Relaxed structures from a DFT study of these cases:
- a top Zr atom (originally bonded to 6 F) carrying 4 hfac (the surface has 4 F fewer) on β-ZrF4(100)
- a top Zr atom (originally bonded to 6 F) carrying 3 hfac (the surface has 3 F fewer) on β-ZrF4(100)
- the reaction Zr(hfac)3* + F* + Hhfac(g) → Zr(hfac)4* + HF(g) at a top Zr atom (originally bonded to 6 F) on β-ZrF4(100)
- the reaction Zr(hfac)4* → Zr vacancy + Zr(hfac)4(g) at a top Zr atom (originally bonded to 6 F) on β-ZrF4(100)
- the reaction Zr* + 4 F* → Zr vacancy + ZrF4(g) at a top Zr atom (originally bonded to 6 F) on β-ZrF4(100)
- the reaction Zr* + 4 F* + 4 Hhfac(g) → Zr vacancy + Zr(hfac)4(g) + 4 HF(g) at a top Zr atom (originally bonded to 6 F) on β-ZrF4(100)
- the etch reaction ZrF4(s) + 4 Hhfac(g) → Zr(hfac)4(g) + 4 HF(g) of bulk ZrF4 (C2/c)

They can include metastable forms and reference structures, such as a clean host or a free molecule. Learned potentials proposed many of the starting structures, and made any amorphous part.

A slab (C20F148H4O8Zr32), relaxed in r2SCAN+rVV10 with the first 54 atoms held:
212
Lattice="12.5928 0 0 3.1541 12.1914 0 0 0 32.5" pbc="T T F"
F 8.293 0.229 6.013
F 3.203 1.425 6
F 3.574 6.325 6.014
F 11.076 7.521 6
F 10.513 4.226 6.604
F 6.764 6.041 6.618
F 5.794 10.322 6.604
F 14.638 12.137 6.617
F 1.495 4.386 6.896
F 9.369 10.482 6.896
F 5.878 0.895 7.079
F 13.751 6.991 7.079
F 4.005 3.724 7.285
F 11.879 9.819 7.285
Zr 4.113 1.719 7.613
Zr 2.83 5.574 7.57
Zr 11.987 7.815 7.613
Zr 10.704 11.67 7.57
F 10.845 2.102 8.087
F 6.126 8.197 8.088
F 8.74 5.354 8.188
F 4.021 11.45 8.188
F 11.486 5.972 8.32
F 6.767 12.068 8.32
F 4.787 5.819 8.4
F 12.66 11.915 8.4
Zr 11.532 0.152 8.48
Zr 10.416 4.125 8.471
Zr 6.812 6.248 8.48
Zr 5.697 10.221 8.471
F 7.436 0.999 9.049
F 2.662 2.151 9
F 2.717 7.094 9.049
F 10.536 8.247 9.001
F 0.376 1.393 9.327
F 5.309 2.244 9.284
F 8.855 3.015 9.265
F 12.305 3.808 9.312
F 6.688 4.335 9.289
F 8.249 7.488 9.327
F 13.182 8.34 9.285
F 4.135 9.111 9.265
F 7.586 9.904 9.312
F 14.561 10.431 9.289
F 2.225 4.56 9.396
F 10.1 10.656 9.396
F 10.72 0.757 10.428
Zr 7.088 2.545 10.386
Zr 1.327 2.974 10.4
F 10.132 5.055 10.414
F 6.001 6.853 10.428
Zr 2.369 8.641 10.386
Zr 9.201 9.069 10.4
F 5.413 11.15 10.414
F 3.146 3.32 11.422
F 14.129 7.053 11.442
F 9.734 7.299 11.447
F 6.185 0.96 11.454
F 1.823 1.193 11.458
F 8.634 1.643 11.498
F 12.266 2.456 11.546
F 8.026 4.063 11.453
F 3.936 7.739 11.484
F 10.941 9.479 11.517
F 13.469 9.634 11.488
F 3.304 10.145 11.466
F 8.696 10.769 11.526
F 5.636 3.434 11.598
F 13.4 4.603 11.593
F 7.585 8.555 11.581
Zr 9.388 5.406 12.325
F 12.206 0.089 12.382
Zr 10.62 1.472 12.365
F 10.279 3.492 12.378
F 7.51 6.212 12.356
Zr 5.869 7.551 12.385
F 5.594 9.574 12.363
Zr 4.666 11.466 12.354
F 5.128 5.655 12.784
F 11.378 5.666 12.752
F 6.691 11.768 12.81
F 12.95 11.804 12.775
F 2.728 5.231 13.019
F 12.472 7.884 12.974
Zr 12.212 9.902 13.141
Zr 4.243 3.806 13.152
Zr 13.391 5.999 13.186
F 10.574 11.257 13.248
Zr 8.701 12.086 13.158
F 4.581 1.769 13.298
F 2.493 2.896 13.84
F 6.952 1.328 13.889
F 8.382 10.074 13.917
F 1.516 0.594 13.966
F 9.347 1.85 14
F 8.589 4.371 14.003
F 9.382 6.774 13.982
F 4.554 7.861 13.976
F 14.095 9.663 13.973
F 3.952 10.378 14.007
F 11.863 1.912 14.061
F 6.155 3.671 14.125
F 2.109 7.256 14.131
F 7.068 7.93 14.115
F 10.662 8.916 14.135
F 13.128 4.255 14.263
F 12.437 6.507 15.018
Zr 7.808 2.772 15.072
F 4.012 4.534 15.128
Zr 8.853 8.448 15.097
F 5.146 0.047 15.194
Zr 1.007 2.223 15.176
Zr 3.082 8.856 15.218
F 12.194 10.759 15.167
F 3.073 1.562 15.824
F 8.334 0.923 16.135
F 9.759 10.101 16.111
F 9.465 3.268 16.176
F 13.849 8.333 16.242
F 4.908 9.084 16.249
F 6.187 2.151 16.256
F 8.054 6.863 16.334
F 3.453 6.987 16.313
F 10.35 7.65 16.337
F 2.691 10.344 16.326
F 0.712 0.847 16.444
F 7.227 4.338 16.428
F 7.5 9.29 16.407
F 12.033 3.005 16.471
F 1.872 3.63 16.481
Zr 11.261 11.247 16.925
Zr 4.593 1.136 17.044
Zr 12.291 7.257 16.984
Zr 3.233 5.064 17.055
F 11.265 5.438 17.075
F 6.515 11.586 17.095
F 13.917 5.919 17.185
F 4.208 3.175 17.427
F 5.273 5.608 17.37
F 11.855 9.308 17.386
F 9.502 12.101 17.608
Zr 10.703 3.59 17.9
Zr 7.215 5.798 17.868
Zr 6.043 9.769 17.898
F 8.985 4.832 18.223
F 6.565 7.765 18.301
F 12.414 11.599 18.369
F 9.658 2.161 18.59
F 2.347 8.059 18.728
F 9.283 9.177 18.721
F 4.348 9.993 18.713
F 12.349 1.935 18.799
F 4.296 1.028 18.908
F 6.847 2.382 18.933
F 3.177 5.105 18.933
F 12.203 7.172 18.877
F 9.453 7.099 19.277
F 6.996 10.339 19.434
F 11.369 4.283 19.544
F 6.84 5.471 19.684
C 9.433 8.364 19.776
F 0.827 0.517 20.03
C 2.663 7.975 20.029
C 12.665 1.603 20.111
F 3.953 7.629 20.116
C 6.802 2.395 20.289
O 11.145 9.874 20.349
O 13.832 9.795 20.448
O 10.797 0.263 20.533
O 8.034 0.407 20.511
F 0.794 2.6 20.595
F 5.663 2.975 20.647
F 1.931 6.991 20.571
F 8.357 8.445 20.554
C 10.674 8.737 20.604
F 7.826 3.154 20.707
C 14.919 9.262 20.79
C 6.995 1 20.904
C 11.387 1.305 20.913
Zr 12.505 11.164 21.537
H 10.611 6.854 21.611
C 11.053 7.839 21.593
C 3.167 9.628 21.837
C 6.107 0.581 21.887
H 4.118 9.133 21.949
H 5.185 1.117 22.042
C 11.036 2.148 21.96
H 11.584 3.063 22.119
C 12.005 8.186 22.542
O 12.565 9.303 22.684
O 10.65 11.026 22.699
C 9.57 11.676 22.683
O 9.272 0.778 22.775
C 9.96 1.831 22.786
C 2.792 10.602 22.75
O 14.282 11.208 22.815
F 12.02 5.916 23.283
F 8.139 9.917 23.281
F 1.07 0.113 23.478
C 12.45 7.148 23.582
F 13.785 7.117 23.651
C 8.525 11.143 23.673
F 7.438 11.92 23.735
F 8.2 3.012 23.811
F 10.121 4.011 23.751
C 3.803 11.066 23.807
C 9.523 2.821 23.874
F 4.876 10.272 23.876
F 11.975 7.476 24.788
F 9.043 11.044 24.898
F 3.243 11.127 25.013
F 9.817 2.328 25.082

A slab (C20F148H4O8Zr32), relaxed in r2SCAN+rVV10 with the first 54 atoms held:
212
Lattice="12.5928 0 0 3.1541 12.1914 0 0 0 32.5" pbc="T T F"
F 8.293 0.229 6.013
F 3.203 1.425 6
F 3.574 6.325 6.014
F 11.076 7.521 6
F 10.513 4.226 6.604
F 6.764 6.041 6.618
F 5.794 10.322 6.604
F 14.638 12.137 6.617
F 1.495 4.386 6.896
F 9.369 10.482 6.896
F 5.878 0.895 7.079
F 13.751 6.991 7.079
F 4.005 3.724 7.285
F 11.879 9.819 7.285
Zr 4.113 1.719 7.613
Zr 2.83 5.574 7.57
Zr 11.987 7.815 7.613
Zr 10.704 11.67 7.57
F 10.845 2.102 8.087
F 6.126 8.197 8.088
F 8.74 5.354 8.188
F 4.021 11.45 8.188
F 11.486 5.972 8.32
F 6.767 12.068 8.32
F 4.787 5.819 8.4
F 12.66 11.915 8.4
Zr 11.532 0.152 8.48
Zr 10.416 4.125 8.471
Zr 6.812 6.248 8.48
Zr 5.697 10.221 8.471
F 7.436 0.999 9.049
F 2.662 2.151 9
F 2.717 7.094 9.049
F 10.536 8.247 9.001
F 0.376 1.393 9.327
F 5.309 2.244 9.284
F 8.855 3.015 9.265
F 12.305 3.808 9.312
F 6.688 4.335 9.289
F 8.249 7.488 9.327
F 13.182 8.34 9.285
F 4.135 9.111 9.265
F 7.586 9.904 9.312
F 14.561 10.431 9.289
F 2.225 4.56 9.396
F 10.1 10.656 9.396
F 10.72 0.757 10.428
Zr 7.088 2.545 10.386
Zr 1.327 2.974 10.4
F 10.132 5.055 10.414
F 6.001 6.853 10.428
Zr 2.369 8.641 10.386
Zr 9.201 9.069 10.4
F 5.413 11.15 10.414
F 3.146 3.319 11.423
F 14.129 7.053 11.443
F 9.735 7.299 11.447
F 6.185 0.96 11.454
F 1.823 1.193 11.458
F 8.635 1.643 11.498
F 12.266 2.456 11.546
F 8.026 4.063 11.453
F 3.936 7.738 11.483
F 10.942 9.48 11.515
F 13.468 9.634 11.487
F 3.304 10.144 11.466
F 8.697 10.769 11.527
F 5.636 3.434 11.599
F 13.4 4.603 11.592
F 7.585 8.555 11.581
Zr 9.388 5.406 12.325
F 12.206 0.089 12.382
Zr 10.62 1.472 12.366
F 10.279 3.492 12.378
F 7.51 6.212 12.355
Zr 5.869 7.552 12.384
F 5.594 9.574 12.362
Zr 4.666 11.466 12.354
F 5.129 5.655 12.784
F 11.378 5.666 12.751
F 6.691 11.768 12.809
F 12.951 11.803 12.777
F 2.729 5.231 13.018
F 12.473 7.884 12.976
Zr 12.212 9.901 13.139
Zr 4.244 3.807 13.152
Zr 13.391 5.998 13.186
Zr 8.702 12.086 13.159
F 4.581 1.769 13.298
F 10.575 11.258 13.251
F 2.497 2.896 13.844
F 6.952 1.33 13.889
F 8.378 10.077 13.917
F 1.517 0.595 13.966
F 9.348 1.851 13.999
F 8.59 4.371 14.004
F 9.379 6.774 13.981
F 4.551 7.861 13.974
F 14.098 9.66 13.969
F 3.952 10.38 14.006
F 11.864 1.911 14.062
F 6.155 3.671 14.127
F 2.109 7.251 14.137
F 7.065 7.932 14.115
F 10.657 8.916 14.128
F 13.129 4.252 14.262
F 12.434 6.502 15.016
Zr 7.81 2.772 15.073
F 4.013 4.539 15.128
Zr 8.85 8.45 15.096
F 5.147 0.05 15.196
Zr 1.009 2.221 15.177
Zr 3.081 8.856 15.217
F 12.196 10.749 15.169
F 3.074 1.557 15.829
F 8.335 0.918 16.13
F 9.759 10.102 16.106
F 9.467 3.263 16.178
F 13.844 8.334 16.24
F 4.909 9.088 16.242
F 6.192 2.152 16.261
F 8.054 6.866 16.332
F 3.457 6.989 16.317
F 10.351 7.65 16.33
F 2.687 10.343 16.325
F 0.711 0.845 16.444
F 7.232 4.341 16.428
F 7.498 9.292 16.41
F 12.036 3.004 16.475
F 1.876 3.629 16.481
Zr 11.264 11.244 16.925
Zr 4.597 1.137 17.047
Zr 12.29 7.253 16.98
Zr 3.235 5.064 17.054
F 11.261 5.436 17.073
F 6.523 11.586 17.109
F 13.918 5.917 17.177
F 4.21 3.175 17.426
F 5.276 5.604 17.377
F 11.846 9.302 17.394
F 9.506 12.1 17.609
Zr 10.704 3.586 17.901
Zr 7.221 5.801 17.87
Zr 6.035 9.768 17.9
F 8.986 4.826 18.226
F 6.559 7.765 18.296
F 12.426 11.596 18.36
F 9.663 2.156 18.593
F 2.346 8.052 18.728
F 9.251 9.227 18.712
F 4.329 9.991 18.694
F 12.337 1.915 18.804
F 4.311 1.035 18.914
F 6.874 2.389 18.928
F 3.174 5.103 18.932
F 12.213 7.158 18.873
F 9.44 7.132 19.196
F 11.374 4.281 19.544
F 6.951 10.332 19.461
F 6.858 5.485 19.69
C 9.415 8.382 19.738
F 0.827 0.509 20.037
C 2.665 7.967 20.028
C 12.655 1.589 20.116
F 3.958 7.629 20.112
C 6.848 2.407 20.284
O 11.13 9.879 20.339
O 8.053 0.403 20.513
F 8.344 8.426 20.524
O 13.822 9.775 20.456
O 10.8 0.233 20.551
F 0.774 2.593 20.598
F 1.94 6.977 20.569
C 10.659 8.734 20.568
F 5.725 3.008 20.655
F 7.889 3.15 20.688
C 14.913 9.25 20.793
C 7.022 1.011 20.901
C 11.382 1.282 20.922
H 10.622 6.816 21.504
C 11.047 7.809 21.526
Zr 12.495 11.142 21.55
C 3.161 9.617 21.841
C 6.122 0.601 21.877
H 4.118 9.133 21.945
H 5.206 1.148 22.026
C 11.03 2.128 21.966
H 11.575 3.046 22.12
C 12.002 8.131 22.481
O 12.535 9.254 22.671
O 10.63 11.02 22.693
C 9.56 11.684 22.666
O 9.27 0.759 22.792
C 9.96 1.811 22.799
C 2.774 10.574 22.767
O 14.255 11.164 22.84
F 12.182 5.813 23.013
F 8.081 9.946 23.201
F 1.029 0.093 23.519
C 12.473 7.042 23.458
F 13.796 7.12 23.631
C 8.487 11.154 23.627
F 7.417 11.953 23.688
F 8.214 3.053 23.774
F 10.177 3.972 23.799
C 3.779 11.037 23.83
C 9.526 2.807 23.885
F 4.861 10.257 23.889
F 11.886 7.205 24.649
F 8.981 11.018 24.858
F 3.217 11.073 25.037
F 9.752 2.287 25.096

A slab (C20F148H4O8Zr32), relaxed in r2SCAN+rVV10 with the first 54 atoms held:
212
Lattice="12.5928 0 0 3.1541 12.1914 0 0 0 32.5" pbc="T T F"
F 8.293 0.229 6.013
F 3.203 1.425 6
F 3.574 6.325 6.014
F 11.076 7.521 6
F 10.513 4.226 6.604
F 6.764 6.041 6.618
F 5.794 10.322 6.604
F 14.638 12.137 6.617
F 1.495 4.386 6.896
F 9.369 10.482 6.896
F 5.878 0.895 7.079
F 13.751 6.991 7.079
F 4.005 3.724 7.285
F 11.879 9.819 7.285
Zr 4.113 1.719 7.613
Zr 2.83 5.574 7.57
Zr 11.987 7.815 7.613
Zr 10.704 11.67 7.57
F 10.845 2.102 8.087
F 6.126 8.197 8.088
F 8.74 5.354 8.188
F 4.021 11.45 8.188
F 11.486 5.972 8.32
F 6.767 12.068 8.32
F 4.787 5.819 8.4
F 12.66 11.915 8.4
Zr 11.532 0.152 8.48
Zr 10.416 4.125 8.471
Zr 6.812 6.248 8.48
Zr 5.697 10.221 8.471
F 7.436 0.999 9.049
F 2.662 2.151 9
F 2.717 7.094 9.049
F 10.536 8.247 9.001
F 0.376 1.393 9.327
F 5.309 2.244 9.284
F 8.855 3.015 9.265
F 12.305 3.808 9.312
F 6.688 4.335 9.289
F 8.249 7.488 9.327
F 13.182 8.34 9.285
F 4.135 9.111 9.265
F 7.586 9.904 9.312
F 14.561 10.431 9.289
F 2.225 4.56 9.396
F 10.1 10.656 9.396
F 10.72 0.757 10.428
Zr 7.088 2.545 10.386
Zr 1.327 2.974 10.4
F 10.132 5.055 10.414
F 6.001 6.853 10.428
Zr 2.369 8.641 10.386
Zr 9.201 9.069 10.4
F 5.413 11.15 10.414
F 6.171 0.956 11.435
F 3.151 3.329 11.413
F 14.119 7.052 11.431
F 9.735 7.298 11.45
F 1.828 1.194 11.456
F 8.632 1.633 11.494
F 12.265 2.454 11.539
F 8.032 4.05 11.465
F 3.931 7.737 11.5
F 10.937 9.486 11.526
F 13.472 9.638 11.497
F 3.307 10.138 11.47
F 8.69 10.769 11.519
F 5.64 3.435 11.605
F 13.403 4.601 11.596
F 7.585 8.551 11.577
Zr 9.393 5.404 12.328
F 7.514 6.199 12.346
F 12.206 0.082 12.368
Zr 10.62 1.472 12.358
F 10.286 3.494 12.375
Zr 5.872 7.548 12.387
F 5.594 9.569 12.358
Zr 4.665 11.464 12.351
F 5.122 5.66 12.791
F 11.384 5.676 12.755
F 6.688 11.763 12.806
F 12.954 11.81 12.796
F 2.726 5.241 13.025
F 12.471 7.896 12.976
Zr 8.697 12.085 13.143
Zr 4.233 3.806 13.151
Zr 13.396 6.011 13.186
Zr 12.214 9.911 13.154
F 4.566 1.773 13.293
F 10.578 11.273 13.25
F 6.934 1.355 13.835
F 2.465 2.901 13.81
F 8.401 10.077 13.909
F 1.509 0.586 13.957
F 9.344 1.857 13.989
F 11.86 1.904 14.037
F 8.613 4.365 14.029
F 9.4 6.766 13.987
F 4.59 7.875 14.018
F 14.094 9.696 13.993
F 3.972 10.369 14.02
F 6.154 3.693 14.128
F 2.131 7.3 14.089
F 7.093 7.911 14.087
F 10.658 8.929 14.136
F 13.107 4.267 14.259
Zr 7.792 2.751 15.049
F 12.501 6.547 15.029
F 3.985 4.513 15.128
Zr 8.866 8.448 15.091
F 5.135 0.055 15.173
Zr 0.995 2.217 15.165
Zr 3.088 8.859 15.226
F 12.149 10.714 15.212
F 3.04 1.574 15.794
F 8.262 0.878 16.049
F 6.163 2.19 16.242
F 9.416 3.165 16.244
F 13.85 8.368 16.233
F 9.72 10.067 16.198
F 8.077 6.874 16.339
F 3.417 6.965 16.304
F 10.381 7.69 16.34
F 7.421 9.278 16.282
F 2.721 10.357 16.331
F 0.697 0.845 16.432
F 11.964 2.94 16.421
F 7.273 4.332 16.447
F 4.861 9.036 16.399
F 1.811 3.661 16.463
F 11.278 5.474 16.914
Zr 4.568 1.139 17.018
Zr 12.305 7.293 17.004
Zr 11.248 11.252 16.981
Zr 3.203 5.044 17.063
F 6.477 11.597 17.089
F 13.924 5.977 17.279
F 4.182 3.16 17.389
F 5.252 5.582 17.351
F 11.901 9.336 17.484
F 6.337 0.004 17.551
Zr 10.734 3.706 17.825
Zr 7.193 5.788 17.849
Zr 6.134 9.763 17.893
F 9.112 5.063 18.226
F 12.531 11.819 18.227
F 6.559 7.706 18.305
F 14.796 8.542 18.716
F 9.832 2.367 18.84
F 4.302 1.036 18.879
F 3.169 4.958 18.933
F 12.051 7.083 18.872
F 12.172 3.992 19.03
F 7.634 10.043 19.019
F 4.683 10.159 19.047
F 1.243 1.244 19.218
F 3.974 7.5 19.399
F 10.396 10.621 19.374
F 6.891 5.276 19.635
C 2.789 8.004 19.795
F 9.836 8.572 19.839
F 2.022 6.991 20.215
C 10.225 9.722 20.393
C 1.351 1.414 20.554
F 1.8 2.651 20.776
C 2.912 9.007 20.941
F 2.246 0.542 21.01
F 9.861 4.25 21.012
O 14.537 9.801 21.001
C 12.569 1.176 21.2
F 8.211 2.854 21.201
H 12.053 3.254 21.183
C 11.5 9.592 21.236
F 9.249 10.19 21.159
C 11.716 2.254 21.399
O 12.102 10.681 21.422
O 15.457 12.156 21.421
H 11.212 7.486 21.471
H 4.748 8.149 21.628
C 10.377 2.006 21.678
C 9.394 3.186 21.699
C 11.775 8.348 21.788
C 3.963 8.857 21.839
O 9.851 0.891 21.946
Zr 13.893 11.187 22.574
F 12.253 5.874 22.828
C 12.723 8.222 22.801
F 9.22 3.582 22.973
C 3.988 9.579 23.025
O 13.432 9.133 23.293
F 14.254 6.523 23.353
C 12.956 6.841 23.435
O 3.124 10.396 23.438
F 6.094 8.559 23.515
O 11.506 0.47 24.016
C 5.156 9.385 24
O 12.313 11.379 24.052
F 5.733 10.561 24.261
F 12.096 3.218 24.489
F 9.696 12.071 24.512
F 12.61 6.857 24.726
C 8.854 0.059 24.911
C 10.966 1.195 24.89
F 4.709 8.872 25.153
C 9.66 1.094 25.364
C 11.888 2.294 25.442
C 10.601 12.063 25.495
F 0.475 1.783 25.793
H 9.301 1.774 26.117
F 10.524 10.886 26.126
F 7.128 0.836 26.366
F 11.36 2.911 26.505

A slab (C20F148H4O8Zr32), relaxed in r2SCAN+rVV10 with the first 54 atoms held:
212
Lattice="12.5928 0 0 3.1541 12.1914 0 0 0 32.5" pbc="T T F"
F 8.293 0.229 6.013
F 3.203 1.425 6
F 3.574 6.325 6.014
F 11.076 7.521 6
F 10.513 4.226 6.604
F 6.764 6.041 6.618
F 5.794 10.322 6.604
F 14.638 12.137 6.617
F 1.495 4.386 6.896
F 9.369 10.482 6.896
F 5.878 0.895 7.079
F 13.751 6.991 7.079
F 4.005 3.724 7.285
F 11.879 9.819 7.285
Zr 4.113 1.719 7.613
Zr 2.83 5.574 7.57
Zr 11.987 7.815 7.613
Zr 10.704 11.67 7.57
F 10.845 2.102 8.087
F 6.126 8.197 8.088
F 8.74 5.354 8.188
F 4.021 11.45 8.188
F 11.486 5.972 8.32
F 6.767 12.068 8.32
F 4.787 5.819 8.4
F 12.66 11.915 8.4
Zr 11.532 0.152 8.48
Zr 10.416 4.125 8.471
Zr 6.812 6.248 8.48
Zr 5.697 10.221 8.471
F 7.436 0.999 9.049
F 2.662 2.151 9
F 2.717 7.094 9.049
F 10.536 8.247 9.001
F 0.376 1.393 9.327
F 5.309 2.244 9.284
F 8.855 3.015 9.265
F 12.305 3.808 9.312
F 6.688 4.335 9.289
F 8.249 7.488 9.327
F 13.182 8.34 9.285
F 4.135 9.111 9.265
F 7.586 9.904 9.312
F 14.561 10.431 9.289
F 2.225 4.56 9.396
F 10.1 10.656 9.396
F 10.72 0.757 10.428
Zr 7.088 2.545 10.386
Zr 1.327 2.974 10.4
F 10.132 5.055 10.414
F 6.001 6.853 10.428
Zr 2.369 8.641 10.386
Zr 9.201 9.069 10.4
F 5.413 11.15 10.414
F 3.122 3.366 11.44
F 14.07 7.054 11.407
F 9.69 7.298 11.446
F 6.184 0.979 11.471
F 1.848 1.193 11.456
F 8.633 1.619 11.49
F 8.035 4.023 11.482
F 13.412 4.654 11.526
F 3.919 7.727 11.518
F 7.532 8.572 11.529
F 10.979 9.422 11.5
F 3.327 10.121 11.488
F 8.672 10.75 11.523
F 12.286 2.46 11.557
F 5.616 3.47 11.552
F 13.525 9.59 11.599
F 12.214 0.079 12.31
Zr 9.387 5.378 12.342
F 7.508 6.176 12.315
Zr 10.601 1.467 12.364
F 10.305 3.49 12.372
Zr 5.896 7.55 12.354
F 5.558 9.585 12.442
Zr 4.664 11.498 12.359
F 11.395 5.723 12.725
F 5.113 5.689 12.81
F 6.674 11.782 12.794
F 13 11.786 12.82
F 2.714 5.239 13.138
Zr 13.401 6.004 13.135
F 12.483 7.904 13.137
F 10.587 11.285 13.055
Zr 4.278 3.797 13.166
Zr 12.168 9.929 13.18
Zr 8.689 12.073 13.169
F 4.595 1.775 13.267
F 2.513 2.877 13.821
F 9.422 6.753 13.939
F 2.205 7.442 13.869
F 1.445 0.602 13.98
F 6.907 1.209 14.032
F 9.286 1.822 13.993
F 11.8 1.838 14.02
F 6.264 3.628 14.011
F 13.036 4.181 13.995
F 7.132 7.922 13.99
F 8.426 10.104 13.972
F 8.697 4.337 14.067
F 4.654 7.9 14.063
F 10.585 8.962 14.105
F 3.869 10.392 14.109
F 14.029 9.764 14.243
Zr 0.927 2.371 15.121
F 4.147 4.399 15.128
F 12.839 6.438 15.141
Zr 8.852 8.366 15.117
Zr 3.116 8.754 15.095
F 11.926 10.805 15.129
F 4.928 0.061 15.153
Zr 7.801 2.747 15.154
F 2.804 1.576 15.909
F 11.902 3.381 16.051
F 3.486 6.895 16.073
F 6.013 2.203 16.22
F 1.855 3.899 16.239
F 8.047 6.794 16.153
F 10.54 7.562 16.209
F 7.26 9.176 16.179
F 8.164 0.89 16.267
F 9.49 2.958 16.347
F 9.62 9.924 16.341
F 7.346 4.309 16.388
F 14.142 8.508 16.442
F 0.36 1.122 16.457
F 4.499 9.289 16.497
Zr 4.423 1.117 17
Zr 11.054 11.223 17.015
F 6.377 11.51 17.031
Zr 3.361 5.069 17.097
Zr 12.438 7.306 17.083
F 13.446 11.693 17.058
F 5.363 5.525 17.218
F 11.943 9.362 17.293
F 11.43 5.547 17.418
F 14.099 6.098 17.406
F 2.871 11.021 17.394
F 4.037 3.125 17.494
F 9.243 12.093 17.482
Zr 10.918 3.562 17.881
Zr 6.183 9.67 17.923
Zr 7.395 5.802 17.962
C 14.398 11.486 18.042
F 9.049 4.569 18.159
F 6.223 7.656 18.165
F 12.755 3.365 18.418
O 10.733 1.578 18.522
F 8.664 7.058 18.685
C 11.503 0.602 18.815
F 4.054 0.906 18.837
F 13.961 10.523 18.837
F 11.466 11.517 18.827
F 6.875 2.417 18.922
F 7.768 9.974 18.895
F 3.394 5.239 18.963
F 12.447 7.459 18.96
F 4.823 10.084 19.195
F 6.697 5.102 19.58
C 12.541 0.535 19.711
H 3.725 11.842 19.687
F 10.773 4.209 19.84
C 6.476 2.309 20.209
F 5.261 2.835 20.315
F 6.405 1 20.49
C 12.874 1.541 20.641
F 2.429 2.473 20.724
O 8.647 3.08 20.784
F 1.69 6.176 20.944
O 12.151 2.471 21.02
F 2.301 0.336 21.095
C 7.466 2.957 21.188
F 7.466 7.274 21.232
C 1.689 1.509 21.275
F 8.902 8.9 21.26
H 11.22 8.246 21.447
F 13.612 8.152 21.533
F 13.413 10.972 21.525
C 11.039 7.195 21.602
C 9.738 6.71 21.686
O 9.393 5.503 21.796
C 12.098 6.325 21.803
C 13.539 6.848 21.823
C 8.586 7.721 21.797
Zr 10.486 3.606 21.87
O 12.016 5.086 22.043
O 10.055 1.455 22.14
C 6.964 3.237 22.462
F 1.609 1.741 22.592
H 5.903 3.156 22.638
F 11.637 11.45 22.671
C 12.973 11.398 22.718
C 10.391 0.602 23.003
F 14.063 6.666 23.044
F 8.333 7.915 23.107
C 7.808 3.55 23.51
O 9.071 3.617 23.478
F 13.325 10.497 23.639
O 11.604 3.107 23.661
C 11.198 0.811 24.115
C 11.741 2.071 24.359
H 14.566 12.187 24.786
F 5.901 3.702 24.939
C 7.231 3.824 24.903
F 1.146 2.908 25.3
F 7.549 5.067 25.285
C 12.601 2.29 25.614
F 7.755 2.968 25.79
F 0.308 1.139 26.227
F 11.928 3.06 26.48
